Relaxed structures from a DFT study of an adlayer of CN on Si-terminated ZrSi2(021) (axes c < a < b)

They can include metastable forms and reference structures, such as a clean host or a free molecule. Learned potentials proposed many of the starting structures, and made any amorphous part.

A slab (C7N7Si36Zr18), relaxed in rev-vdW-DF2 with the first 30 atoms held:
68
Lattice="9.9472 0 0 -3.7619 9.2084 0 0 0 25" pbc="T T F"
Si 2.498 0.55 6
Si 4.559 3.619 6
Si 6.621 6.689 6
Si 7.399 1.712 6.352
Si -0.487 4.781 6.352
Si 1.575 7.851 6.352
Zr 9.669 0.187 7.045
Zr 1.783 3.256 7.045
Zr 3.845 6.326 7.045
Zr 4.782 1.242 7.301
Zr 6.844 4.311 7.301
Zr -1.041 7.381 7.301
Si -0.833 2.787 7.994
Si 1.229 5.856 7.994
Si 3.291 8.926 7.994
Si 2.007 0.879 8.345
Si 4.068 3.949 8.345
Si 6.13 7.018 8.345
Si 5.917 2.707 9.291
Si -1.969 5.777 9.291
Si 0.093 8.846 9.291
Si 8.756 0.8 9.642
Si 0.871 3.869 9.642
Si 2.932 6.939 9.642
Zr 3.141 2.345 10.335
Zr 5.202 5.414 10.335
Zr -2.683 8.484 10.335
Zr 6.14 0.33 10.591
Zr 8.202 3.4 10.591
Zr 0.316 6.469 10.591
Si 0.509 1.908 11.307
Si 2.549 4.946 11.307
Si 4.637 8.021 11.29
Si 5.513 3.031 11.575
Si -0.36 9.097 11.575
Si -2.409 6.072 11.666
Si 7.289 1.779 12.613
Si 1.471 7.927 12.613
Si -0.616 4.867 12.662
Si 2.197 2.979 12.944
Si 4.28 6.003 13.014
Si -3.576 9.114 13.014
Zr 4.584 1.375 13.343
Zr 6.568 4.359 13.641
Zr -1.19 7.618 13.642
Zr 3.743 8.621 13.907
Zr -0.411 2.503 13.999
Zr 1.65 5.573 13.999
Si 6.144 7.008 14.372
Si 2.184 1.039 14.621
Si 3.988 3.724 14.621
Si 6.633 1.529 15.313
Si 1.455 8.629 15.314
N 3.672 1.988 15.438
C 7.992 4.114 15.394
C -0.426 6.392 15.396
N 7.193 3.143 15.569
N 0.176 7.497 15.567
C 4.813 1.221 15.653
C 5.165 7.665 15.79
C 0.86 1.382 15.859
C 3.168 4.819 15.86
Si -0.31 4.662 15.986
N -0.18 1.777 16.279
N 2.409 5.63 16.281
N 4.383 8.189 16.505
C -0.012 4.457 17.782
N 0.185 4.319 18.922

A slab (C7N7Si36Zr18), relaxed in rev-vdW-DF2 with the first 30 atoms held:
68
Lattice="9.9472 0 0 -3.7619 9.2084 0 0 0 25" pbc="T T F"
Si 2.498 0.55 6
Si 4.559 3.619 6
Si 6.621 6.689 6
Si 7.399 1.712 6.352
Si -0.487 4.781 6.352
Si 1.575 7.851 6.352
Zr 9.669 0.187 7.045
Zr 1.783 3.256 7.045
Zr 3.845 6.326 7.045
Zr 4.782 1.242 7.301
Zr 6.844 4.311 7.301
Zr -1.041 7.381 7.301
Si -0.833 2.787 7.994
Si 1.229 5.856 7.994
Si 3.291 8.926 7.994
Si 2.007 0.879 8.345
Si 4.068 3.949 8.345
Si 6.13 7.018 8.345
Si 5.917 2.707 9.291
Si -1.969 5.777 9.291
Si 0.093 8.846 9.291
Si 8.756 0.8 9.642
Si 0.871 3.869 9.642
Si 2.932 6.939 9.642
Zr 3.141 2.345 10.335
Zr 5.202 5.414 10.335
Zr -2.683 8.484 10.335
Zr 6.14 0.33 10.591
Zr 8.202 3.4 10.591
Zr 0.316 6.469 10.591
Si 4.633 8.026 11.236
Si 0.501 1.906 11.255
Si 2.553 4.967 11.257
Si 5.469 2.999 11.633
Si -2.406 6.03 11.636
Si -0.334 9.166 11.618
Si 7.32 1.753 12.555
Si 1.501 7.93 12.551
Si -0.619 4.819 12.698
Si 4.33 6.021 12.95
Si -3.542 9.083 12.945
Si 2.218 2.93 12.995
Zr -1.177 7.483 13.537
Zr 4.617 1.374 13.642
Zr 6.648 4.413 13.616
Zr 3.792 8.605 13.843
Zr 1.681 5.579 13.911
Zr -0.396 2.454 13.98
Si 4.027 3.979 14.228
Si 2.028 0.843 14.335
Si 6.162 7.058 14.278
Si 7.133 1.844 14.972
Si 1.398 8.233 15.067
C -0.499 5.959 15.163
N 0.232 7.004 15.309
C 3.116 4.59 15.71
C 5.202 7.715 15.713
C 1.024 1.346 15.785
C 5.604 1.9 16.007
Si -0.81 4.33 15.993
N 6.168 4.85 16.07
N 4.459 1.708 16.271
C 7.306 4.622 16.287
N 2.261 5.203 16.253
N 4.379 8.308 16.321
N 0.144 1.761 16.458
C -0.198 4.401 17.736
N 0.162 4.43 18.842

A slab (C7N7Si36Zr18), relaxed in rev-vdW-DF2 with the first 30 atoms held:
68
Lattice="9.9472 0 0 -3.7619 9.2084 0 0 0 25" pbc="T T F"
Si 2.498 0.55 6
Si 4.559 3.619 6
Si 6.621 6.689 6
Si 7.399 1.712 6.352
Si -0.487 4.781 6.352
Si 1.575 7.851 6.352
Zr 9.669 0.187 7.045
Zr 1.783 3.256 7.045
Zr 3.845 6.326 7.045
Zr 4.782 1.242 7.301
Zr 6.844 4.311 7.301
Zr -1.041 7.381 7.301
Si -0.833 2.787 7.994
Si 1.229 5.856 7.994
Si 3.291 8.926 7.994
Si 2.007 0.879 8.345
Si 4.068 3.949 8.345
Si 6.13 7.018 8.345
Si 5.917 2.707 9.291
Si -1.969 5.777 9.291
Si 0.093 8.846 9.291
Si 8.756 0.8 9.642
Si 0.871 3.869 9.642
Si 2.932 6.939 9.642
Zr 3.141 2.345 10.335
Zr 5.202 5.414 10.335
Zr -2.683 8.484 10.335
Zr 6.14 0.33 10.591
Zr 8.202 3.4 10.591
Zr 0.316 6.469 10.591
Si 2.565 4.968 11.24
Si 4.63 8.034 11.249
Si 0.501 1.903 11.267
Si 5.471 2.999 11.629
Si -2.405 6.057 11.627
Si -0.34 9.166 11.611
Si 7.323 1.756 12.564
Si 1.454 7.913 12.61
Si -0.661 4.859 12.701
Si 2.254 2.914 12.99
Si 4.322 6.023 12.955
Si -3.564 9.108 12.965
Zr -1.175 7.538 13.55
Zr 4.636 1.37 13.611
Zr 6.654 4.438 13.593
Zr 1.677 5.52 13.901
Zr 3.746 8.609 13.872
Zr -0.376 2.5 13.97
Si 4.065 3.971 14.228
Si 2.037 0.863 14.332
Si 6.146 7.068 14.286
Si 7.132 1.905 14.975
Si 1.307 8.058 15.088
C -0.005 6.446 15.277
C 3.208 4.674 15.696
C 5.185 7.724 15.719
C 1.034 1.38 15.781
N -0.303 7.639 15.808
Si -0.405 4.663 15.886
C 5.567 1.829 15.976
N 6.512 4.842 16.032
C 7.692 4.809 16.09
N 4.416 1.601 16.184
N 2.484 5.388 16.306
N 4.37 8.348 16.311
N 0.14 1.827 16.413
C 0.065 4.561 17.67
N 0.338 4.46 18.797

A slab (C9N9Si36Zr18), relaxed in rev-vdW-DF2 with the first 30 atoms held:
72
Lattice="9.9472 0 0 -3.7619 9.2084 0 0 0 25" pbc="T T F"
Si 2.498 0.55 6
Si 4.559 3.619 6
Si 6.621 6.689 6
Si 7.399 1.712 6.352
Si -0.487 4.781 6.352
Si 1.575 7.851 6.352
Zr 9.669 0.187 7.045
Zr 1.783 3.256 7.045
Zr 3.845 6.326 7.045
Zr 4.782 1.242 7.301
Zr 6.844 4.311 7.301
Zr -1.041 7.381 7.301
Si -0.833 2.787 7.994
Si 1.229 5.856 7.994
Si 3.291 8.926 7.994
Si 2.007 0.879 8.345
Si 4.068 3.949 8.345
Si 6.13 7.018 8.345
Si 5.917 2.707 9.291
Si -1.969 5.777 9.291
Si 0.093 8.846 9.291
Si 8.756 0.8 9.642
Si 0.871 3.869 9.642
Si 2.932 6.939 9.642
Zr 3.141 2.345 10.335
Zr 5.202 5.414 10.335
Zr -2.683 8.484 10.335
Zr 6.14 0.33 10.591
Zr 8.202 3.4 10.591
Zr 0.316 6.469 10.591
Si 0.535 1.882 11.332
Si 2.578 4.955 11.302
Si 4.639 8.053 11.311
Si 5.434 2.999 11.637
Si -2.395 6.099 11.617
Si -0.365 9.136 11.654
Si 7.323 1.828 12.577
Si -0.626 4.847 12.629
Si 1.385 7.98 12.744
Si 4.432 5.993 12.755
Si 2.257 2.999 12.969
Si -3.625 9.005 13.042
Zr 6.691 4.411 13.483
Zr 4.604 1.434 13.635
Zr -1.285 7.48 13.675
Zr -0.368 2.49 13.924
Zr 1.657 5.604 14.015
Zr 3.63 8.727 14.032
Si 1.998 0.897 14.282
N 3.706 6.418 14.312
C 4.842 5.596 14.77
C -0.053 6.252 15.223
Si 7.289 2.203 15.257
Si 6.474 6.501 15.291
C 1.709 9.016 15.26
N 6.031 1.009 15.359
Si 4.632 3.81 15.367
C 1.05 1.465 15.744
Si -0.889 4.572 15.681
C 6.445 3.756 15.806
N 7.232 4.922 15.752
N -0.603 7.332 15.844
C 4.851 8.353 15.994
N 0.2 1.919 16.431
N 5.704 7.675 16.471
Si 0.629 8.284 16.575
C -0.591 4.502 17.518
C 1.776 7.141 17.476
C 3.754 0.429 17.639
N 2.612 6.369 17.724
N 3.401 1.401 18.172
N -0.41 4.521 18.668

A slab (C9N9Si36Zr18), relaxed in rev-vdW-DF2 with the first 30 atoms held:
72
Lattice="9.9472 0 0 -3.7619 9.2084 0 0 0 25" pbc="T T F"
Si 2.498 0.55 6
Si 4.559 3.619 6
Si 6.621 6.689 6
Si 7.399 1.712 6.352
Si -0.487 4.781 6.352
Si 1.575 7.851 6.352
Zr 9.669 0.187 7.045
Zr 1.783 3.256 7.045
Zr 3.845 6.326 7.045
Zr 4.782 1.242 7.301
Zr 6.844 4.311 7.301
Zr -1.041 7.381 7.301
Si -0.833 2.787 7.994
Si 1.229 5.856 7.994
Si 3.291 8.926 7.994
Si 2.007 0.879 8.345
Si 4.068 3.949 8.345
Si 6.13 7.018 8.345
Si 5.917 2.707 9.291
Si -1.969 5.777 9.291
Si 0.093 8.846 9.291
Si 8.756 0.8 9.642
Si 0.871 3.869 9.642
Si 2.932 6.939 9.642
Zr 3.141 2.345 10.335
Zr 5.202 5.414 10.335
Zr -2.683 8.484 10.335
Zr 6.14 0.33 10.591
Zr 8.202 3.4 10.591
Zr 0.316 6.469 10.591
Si 0.53 1.883 11.342
Si 2.568 4.951 11.322
Si 4.638 8.061 11.293
Si 5.431 2.995 11.637
Si -2.38 6.085 11.618
Si -0.356 9.128 11.647
Si 7.317 1.835 12.572
Si -0.594 4.847 12.649
Si 4.446 5.988 12.723
Si 1.372 7.959 12.76
Si 2.251 3.006 12.979
Si -3.638 9.027 13.028
Zr 6.693 4.402 13.482
Zr 4.589 1.42 13.634
Zr -1.325 7.497 13.657
Zr -0.387 2.488 13.94
Zr 3.628 8.748 14.022
Zr 1.696 5.579 14.117
Si 1.981 0.9 14.286
N 3.742 6.469 14.251
C 4.829 5.6 14.733
C -0.238 6.159 15.118
Si 7.267 2.199 15.273
Si 4.585 3.802 15.3
Si 6.451 6.491 15.289
C 1.712 9.007 15.254
N 6.005 1.014 15.354
Si -0.984 4.534 15.693
C 1.058 1.479 15.758
C 6.375 3.735 15.8
N 7.159 4.898 15.769
N -0.594 7.267 15.826
C 4.821 8.354 15.991
N 2.147 5.786 16.436
N 0.238 1.97 16.457
N 5.654 7.658 16.477
Si 0.667 8.192 16.523
C 1.821 6.761 17.001
C -0.647 4.532 17.529
C 3.92 0.14 17.845
N 3.615 1.002 18.564
N -0.424 4.631 18.668

A slab (C9N9Si36Zr18), relaxed in rev-vdW-DF2 with the first 30 atoms held:
72
Lattice="9.9472 0 0 -3.7619 9.2084 0 0 0 25" pbc="T T F"
Si 2.498 0.55 6
Si 4.559 3.619 6
Si 6.621 6.689 6
Si 7.399 1.712 6.352
Si -0.487 4.781 6.352
Si 1.575 7.851 6.352
Zr 9.669 0.187 7.045
Zr 1.783 3.256 7.045
Zr 3.845 6.326 7.045
Zr 4.782 1.242 7.301
Zr 6.844 4.311 7.301
Zr -1.041 7.381 7.301
Si -0.833 2.787 7.994
Si 1.229 5.856 7.994
Si 3.291 8.926 7.994
Si 2.007 0.879 8.345
Si 4.068 3.949 8.345
Si 6.13 7.018 8.345
Si 5.917 2.707 9.291
Si -1.969 5.777 9.291
Si 0.093 8.846 9.291
Si 8.756 0.8 9.642
Si 0.871 3.869 9.642
Si 2.932 6.939 9.642
Zr 3.141 2.345 10.335
Zr 5.202 5.414 10.335
Zr -2.683 8.484 10.335
Zr 6.14 0.33 10.591
Zr 8.202 3.4 10.591
Zr 0.316 6.469 10.591
Si 0.533 1.876 11.32
Si 2.551 4.947 11.316
Si 4.649 8.02 11.296
Si 5.461 3.004 11.61
Si -2.421 6.106 11.633
Si -0.369 9.134 11.655
Si 7.342 1.812 12.554
Si -0.639 4.855 12.632
Si 4.404 5.902 12.769
Si 1.347 8 12.895
Si 2.238 2.987 12.965
Si -3.611 9.044 12.963
Zr 6.697 4.407 13.493
Zr 4.595 1.474 13.591
Zr -1.344 7.485 13.683
Zr -0.379 2.473 13.894
Zr 3.701 8.583 13.898
Zr 1.581 5.525 14.127
Si 1.997 0.911 14.299
N 3.698 6.359 14.336
C 4.846 5.539 14.788
C 1.61 8.912 14.901
N 6.166 0.787 15.171
Si 7.267 2.106 15.17
C -0.207 6.23 15.236
Si 4.627 3.706 15.368
Si 6.44 6.412 15.376
C 0.965 1.386 15.742
Si -0.928 4.524 15.699
C 6.426 3.619 15.811
N 7.195 4.797 15.768
N -0.64 7.348 15.88
N 2.066 4.556 16.105
N 0.042 1.707 16.41
C 3.105 4.106 16.425
Si 0.644 8.35 16.388
C 3.832 0.626 17.322
C 1.936 7.554 17.444
C -0.595 4.417 17.527
N 3.535 1.594 17.897
N 2.928 7.152 17.902
N -0.383 4.411 18.672

A slab (C9N9Si36Zr18), relaxed in rev-vdW-DF2 with the first 30 atoms held:
72
Lattice="9.9472 0 0 -3.7619 9.2084 0 0 0 25" pbc="T T F"
Si 2.498 0.55 6
Si 4.559 3.619 6
Si 6.621 6.689 6
Si 7.399 1.712 6.352
Si -0.487 4.781 6.352
Si 1.575 7.851 6.352
Zr 9.669 0.187 7.045
Zr 1.783 3.256 7.045
Zr 3.845 6.326 7.045
Zr 4.782 1.242 7.301
Zr 6.844 4.311 7.301
Zr -1.041 7.381 7.301
Si -0.833 2.787 7.994
Si 1.229 5.856 7.994
Si 3.291 8.926 7.994
Si 2.007 0.879 8.345
Si 4.068 3.949 8.345
Si 6.13 7.018 8.345
Si 5.917 2.707 9.291
Si -1.969 5.777 9.291
Si 0.093 8.846 9.291
Si 8.756 0.8 9.642
Si 0.871 3.869 9.642
Si 2.932 6.939 9.642
Zr 3.141 2.345 10.335
Zr 5.202 5.414 10.335
Zr -2.683 8.484 10.335
Zr 6.14 0.33 10.591
Zr 8.202 3.4 10.591
Zr 0.316 6.469 10.591
Si 0.536 1.893 11.329
Si 2.55 4.947 11.325
Si 4.639 8.032 11.331
Si 5.467 2.994 11.624
Si -2.419 6.085 11.594
Si -0.351 9.154 11.64
Si 7.333 1.799 12.59
Si -0.632 4.854 12.612
Si 4.384 5.897 12.754
Si 1.405 7.984 12.753
Si 2.244 3.021 12.963
Si -3.626 9.061 12.984
Zr 6.734 4.404 13.482
Zr 4.603 1.468 13.637
Zr -1.31 7.502 13.565
Zr -0.376 2.497 13.937
Zr 1.533 5.607 14.128
Zr 3.647 8.634 14.083
Si 1.999 0.919 14.254
N 3.708 6.375 14.316
C 4.887 5.559 14.7
C 1.584 9.007 15.09
Si 6.532 6.47 15.242
Si 7.25 2.149 15.257
C -0.203 6.406 15.34
N 6.012 0.935 15.389
Si 4.688 3.774 15.38
C 1.045 1.419 15.74
Si -0.833 4.592 15.75
C 6.49 3.732 15.838
N 7.286 4.909 15.778
N -1.094 7.464 15.805
N 2.171 4.749 16.123
Si 0.569 7.905 16.156
N 4.594 8.356 16.193
C 5.555 7.687 16.309
N 0.195 1.852 16.44
C 3.181 4.253 16.472
C -0.531 4.507 17.581
C 1.125 7.875 17.888
N -0.34 4.492 18.73
N 1.581 7.947 18.957

A slab (C10N10Si36Zr18), relaxed in rev-vdW-DF2 with the first 30 atoms held:
74
Lattice="9.9472 0 0 -3.7619 9.2084 0 0 0 25" pbc="T T F"
Si 2.498 0.55 6
Si 4.559 3.619 6
Si 6.621 6.689 6
Si 7.399 1.712 6.352
Si -0.487 4.781 6.352
Si 1.575 7.851 6.352
Zr 9.669 0.187 7.045
Zr 1.783 3.256 7.045
Zr 3.845 6.326 7.045
Zr 4.782 1.242 7.301
Zr 6.844 4.311 7.301
Zr -1.041 7.381 7.301
Si -0.833 2.787 7.994
Si 1.229 5.856 7.994
Si 3.291 8.926 7.994
Si 2.007 0.879 8.345
Si 4.068 3.949 8.345
Si 6.13 7.018 8.345
Si 5.917 2.707 9.291
Si -1.969 5.777 9.291
Si 0.093 8.846 9.291
Si 8.756 0.8 9.642
Si 0.871 3.869 9.642
Si 2.932 6.939 9.642
Zr 3.141 2.345 10.335
Zr 5.202 5.414 10.335
Zr -2.683 8.484 10.335
Zr 6.14 0.33 10.591
Zr 8.202 3.4 10.591
Zr 0.316 6.469 10.591
Si 0.537 1.878 11.341
Si 2.557 4.943 11.304
Si 4.637 8.044 11.323
Si 5.459 2.991 11.626
Si -2.399 6.095 11.615
Si -0.37 9.15 11.65
Si 7.335 1.803 12.579
Si -0.623 4.845 12.606
Si 4.395 5.949 12.748
Si 1.369 7.988 12.75
Si 2.278 3.005 12.995
Si -3.633 9.006 13.042
Zr 6.728 4.399 13.479
Zr 4.619 1.438 13.622
Zr -1.29 7.493 13.65
Zr -0.363 2.489 13.926
Zr 1.562 5.591 14.092
Zr 3.61 8.683 14.052
Si 2.006 0.902 14.298
N 3.701 6.371 14.317
C 4.896 5.552 14.657
Si 7.276 2.183 15.252
C -0.114 6.317 15.279
Si 6.488 6.475 15.269
C 1.674 9.011 15.281
N 6.014 0.995 15.384
Si 4.664 3.766 15.355
C 1.014 1.441 15.741
Si -0.883 4.575 15.704
C 6.467 3.732 15.838
N 7.248 4.908 15.776
N -0.692 7.375 15.881
C 2.332 4.607 16.021
C 4.812 8.271 16.017
N 0.129 1.863 16.405
N 3.292 4.119 16.515
N 5.676 7.587 16.462
Si 0.511 8.387 16.598
C 3.56 0.59 17.536
C -0.547 4.468 17.528
C 1.581 7.465 17.777
N 3.195 1.522 18.13
N 2.411 6.953 18.413
N -0.335 4.467 18.674

A slab (C10N10Si36Zr18), relaxed in rev-vdW-DF2 with the first 30 atoms held:
74
Lattice="9.9472 0 0 -3.7619 9.2084 0 0 0 25" pbc="T T F"
Si 2.498 0.55 6
Si 4.559 3.619 6
Si 6.621 6.689 6
Si 7.399 1.712 6.352
Si -0.487 4.781 6.352
Si 1.575 7.851 6.352
Zr 9.669 0.187 7.045
Zr 1.783 3.256 7.045
Zr 3.845 6.326 7.045
Zr 4.782 1.242 7.301
Zr 6.844 4.311 7.301
Zr -1.041 7.381 7.301
Si -0.833 2.787 7.994
Si 1.229 5.856 7.994
Si 3.291 8.926 7.994
Si 2.007 0.879 8.345
Si 4.068 3.949 8.345
Si 6.13 7.018 8.345
Si 5.917 2.707 9.291
Si -1.969 5.777 9.291
Si 0.093 8.846 9.291
Si 8.756 0.8 9.642
Si 0.871 3.869 9.642
Si 2.932 6.939 9.642
Zr 3.141 2.345 10.335
Zr 5.202 5.414 10.335
Zr -2.683 8.484 10.335
Zr 6.14 0.33 10.591
Zr 8.202 3.4 10.591
Zr 0.316 6.469 10.591
Si 0.51 1.873 11.336
Si 2.565 4.948 11.309
Si 4.648 8.055 11.312
Si 5.441 3.02 11.614
Si -2.402 6.086 11.627
Si -0.414 9.149 11.665
Si 7.264 1.866 12.601
Si -0.641 4.884 12.691
Si 2.204 2.959 12.836
Si 4.426 5.994 12.752
Si 1.307 8.045 12.949
Si -3.611 9.094 13.015
Zr 6.692 4.391 13.521
Zr 4.505 1.484 13.582
Zr -1.397 7.512 13.682
Zr -0.382 2.485 13.966
Zr 1.692 5.488 14
Zr 3.707 8.694 13.977
N 3.702 6.418 14.319
Si 1.885 1.046 14.423
C 4.786 5.522 14.755
C 1.58 8.977 14.945
N 6.054 0.92 15.085
C -0.271 6.008 15.125
Si 4.531 3.704 15.267
C 1.175 3.373 15.377
Si 6.409 6.385 15.351
N -0.572 7.193 15.728
Si 7.263 1.987 15.799
C 6.308 3.612 15.807
N 2.043 4.113 15.788
Si -1.073 4.448 15.79
N 7.087 4.791 15.863
C 4.838 8.298 15.983
Si 0.629 8.228 16.366
N 5.661 7.601 16.483
C 3.654 0.407 17.323
N 7.464 1.418 17.439
C 1.819 7.274 17.397
C -0.644 4.341 17.589
N 3.233 1.376 17.812
N 2.67 6.62 17.848
C 7.643 1.055 18.555
N -0.392 4.315 18.726

A slab (C10N10Si36Zr18), relaxed in rev-vdW-DF2 with the first 30 atoms held:
74
Lattice="9.9472 0 0 -3.7619 9.2084 0 0 0 25" pbc="T T F"
Si 2.498 0.55 6
Si 4.559 3.619 6
Si 6.621 6.689 6
Si 7.399 1.712 6.352
Si -0.487 4.781 6.352
Si 1.575 7.851 6.352
Zr 9.669 0.187 7.045
Zr 1.783 3.256 7.045
Zr 3.845 6.326 7.045
Zr 4.782 1.242 7.301
Zr 6.844 4.311 7.301
Zr -1.041 7.381 7.301
Si -0.833 2.787 7.994
Si 1.229 5.856 7.994
Si 3.291 8.926 7.994
Si 2.007 0.879 8.345
Si 4.068 3.949 8.345
Si 6.13 7.018 8.345
Si 5.917 2.707 9.291
Si -1.969 5.777 9.291
Si 0.093 8.846 9.291
Si 8.756 0.8 9.642
Si 0.871 3.869 9.642
Si 2.932 6.939 9.642
Zr 3.141 2.345 10.335
Zr 5.202 5.414 10.335
Zr -2.683 8.484 10.335
Zr 6.14 0.33 10.591
Zr 8.202 3.4 10.591
Zr 0.316 6.469 10.591
Si 2.573 4.96 11.287
Si 4.637 8.052 11.302
Si 0.534 1.877 11.369
Si 5.44 3.008 11.632
Si -2.396 6.089 11.613
Si -0.389 9.152 11.65
Si 7.317 1.847 12.606
Si -0.63 4.859 12.674
Si 4.463 5.989 12.737
Si 1.347 8.027 12.776
Si 2.283 2.985 12.884
Si -3.609 9.044 13.042
Zr 6.716 4.399 13.51
Zr 4.584 1.444 13.618
Zr -1.313 7.472 13.646
Zr 1.702 5.623 13.914
Zr 3.628 8.695 14.012
Zr -0.277 2.495 14.067
N 3.728 6.413 14.286
Si 1.996 0.852 14.396
C 4.817 5.535 14.735
C -0.229 6.076 15.161
C 1.657 8.971 15.172
Si 7.229 2.155 15.251
C 1.261 3.633 15.327
Si 4.543 3.742 15.274
Si 6.417 6.43 15.343
N 6.003 0.945 15.364
C 6.342 3.683 15.808
N 2.149 4.27 15.822
Si -1.028 4.516 15.824
N -0.627 7.236 15.778
C 0.895 1.141 15.854
N 7.128 4.847 15.858
C 4.728 8.231 16.032
N -0.059 1.398 16.508
N 5.562 7.532 16.509
Si 0.551 8.249 16.486
C 3.616 0.469 17.415
C -0.663 4.345 17.631
C 1.661 7.305 17.613
N 3.312 1.49 17.885
N 2.489 6.723 18.188
N -0.467 4.253 18.775

A slab (C13N13Si36Zr18), relaxed in rev-vdW-DF2 with the first 30 atoms held:
80
Lattice="9.9472 0 0 -3.7619 9.2084 0 0 0 25" pbc="T T F"
Si 2.498 0.55 6
Si 4.559 3.619 6
Si 6.621 6.689 6
Si 7.399 1.712 6.352
Si -0.487 4.781 6.352
Si 1.575 7.851 6.352
Zr 9.669 0.187 7.045
Zr 1.783 3.256 7.045
Zr 3.845 6.326 7.045
Zr 4.782 1.242 7.301
Zr 6.844 4.311 7.301
Zr -1.041 7.381 7.301
Si -0.833 2.787 7.994
Si 1.229 5.856 7.994
Si 3.291 8.926 7.994
Si 2.007 0.879 8.345
Si 4.068 3.949 8.345
Si 6.13 7.018 8.345
Si 5.917 2.707 9.291
Si -1.969 5.777 9.291
Si 0.093 8.846 9.291
Si 8.756 0.8 9.642
Si 0.871 3.869 9.642
Si 2.932 6.939 9.642
Zr 3.141 2.345 10.335
Zr 5.202 5.414 10.335
Zr -2.683 8.484 10.335
Zr 6.14 0.33 10.591
Zr 8.202 3.4 10.591
Zr 0.316 6.469 10.591
Si 2.576 4.958 11.235
Si 0.56 1.952 11.341
Si 4.629 7.996 11.308
Si -2.453 6.078 11.617
Si 5.447 2.991 11.669
Si -0.349 9.173 11.674
Si 1.491 7.907 12.54
Si 7.29 1.868 12.665
Si 0.008 0.011 12.838
Si -0.73 4.956 12.773
Si 4.273 5.851 12.771
Si 2.227 2.853 12.978
Zr -1.382 7.529 13.582
Zr 4.68 1.318 13.71
Zr 6.521 4.415 13.714
Zr 1.674 5.522 13.791
Zr 3.682 8.512 13.904
Zr -0.394 2.601 14.008
N 3.718 6.37 14.404
C -3.408 8.44 14.527
C 2.578 1.699 14.658
C -0.524 5.728 14.694
N 6.918 7.122 14.863
N 0.224 6.826 14.998
C 4.61 5.496 15.112
C 1.777 8.935 15.067
N 6.434 0.763 15.19
Si 1.158 0.703 15.414
N 3.619 2.187 15.433
C 1.052 3.709 15.45
Si 4.321 3.752 15.61
N 1.971 4.383 15.837
Si -1.234 4.454 15.817
C 6.117 3.486 15.954
N 6.951 4.674 16.02
Si 6.055 6.178 16.002
C -0.318 1.387 16.227
N 8.601 2.099 16.232
Si 0.943 7.815 16.175
Si 6.848 1.903 16.389
N -1.611 9.181 16.804
C -0.585 8.625 16.941
N 1.875 7.06 17.401
C 5.872 7.168 17.549
C -0.677 4.769 17.558
N 6.465 1.241 17.936
C 2.66 6.399 17.998
N 5.72 7.915 18.429
N -0.433 5.03 18.667
C 5.945 0.811 18.912

A slab (C13N13Si36Zr18), relaxed in rev-vdW-DF2 with the first 30 atoms held:
80
Lattice="9.9472 0 0 -3.7619 9.2084 0 0 0 25" pbc="T T F"
Si 2.498 0.55 6
Si 4.559 3.619 6
Si 6.621 6.689 6
Si 7.399 1.712 6.352
Si -0.487 4.781 6.352
Si 1.575 7.851 6.352
Zr 9.669 0.187 7.045
Zr 1.783 3.256 7.045
Zr 3.845 6.326 7.045
Zr 4.782 1.242 7.301
Zr 6.844 4.311 7.301
Zr -1.041 7.381 7.301
Si -0.833 2.787 7.994
Si 1.229 5.856 7.994
Si 3.291 8.926 7.994
Si 2.007 0.879 8.345
Si 4.068 3.949 8.345
Si 6.13 7.018 8.345
Si 5.917 2.707 9.291
Si -1.969 5.777 9.291
Si 0.093 8.846 9.291
Si 8.756 0.8 9.642
Si 0.871 3.869 9.642
Si 2.932 6.939 9.642
Zr 3.141 2.345 10.335
Zr 5.202 5.414 10.335
Zr -2.683 8.484 10.335
Zr 6.14 0.33 10.591
Zr 8.202 3.4 10.591
Zr 0.316 6.469 10.591
Si 0.505 1.889 11.357
Si 2.575 4.935 11.352
Si 4.646 8.011 11.355
Si -2.432 6.077 11.64
Si 5.467 2.989 11.659
Si -0.334 9.168 11.684
Si 7.313 1.816 12.607
Si -0.632 4.848 12.566
Si 1.521 7.888 12.58
Si 4.399 5.927 12.754
Si 0.075 0.006 12.906
Si 2.075 2.961 12.944
Zr -1.206 7.45 13.592
Zr 4.745 1.337 13.698
Zr 6.706 4.375 13.67
Zr -0.526 2.619 13.953
Zr 1.627 5.632 13.984
Zr 3.642 8.6 14.047
N 3.78 6.365 14.345
C 2.743 2.294 14.612
C -2.865 8.819 14.583
C 4.91 5.573 14.821
N -0.355 6.024 15.067
N -2.667 7.569 15.124
N 6.473 1.078 15.209
N 3.959 2.604 15.174
C 0.363 7.12 15.192
C 5.65 0.011 15.273
Si 1.495 1.171 15.429
Si -1.039 4.629 15.738
Si 4.628 4.027 15.801
Si 6.239 6.426 15.778
N 7.183 4.988 16.031
N 8.765 2.067 16.114
C 6.401 3.763 16.065
C 2.279 4.946 16.148
C 4.505 8.16 16.247
C -0.059 1.569 16.274
Si 7.054 2.131 16.426
Si 1.085 8.159 16.45
N 3.191 4.554 16.798
N 2.469 0.642 16.885
N 5.223 7.456 16.88
C -0.358 9.173 17.092
C -0.389 4.508 17.485
N 1.818 7.486 17.854
N 6.669 1.474 17.98
N -0.033 4.341 18.582
C 2.367 7.033 18.803
C 6.307 1.226 19.082
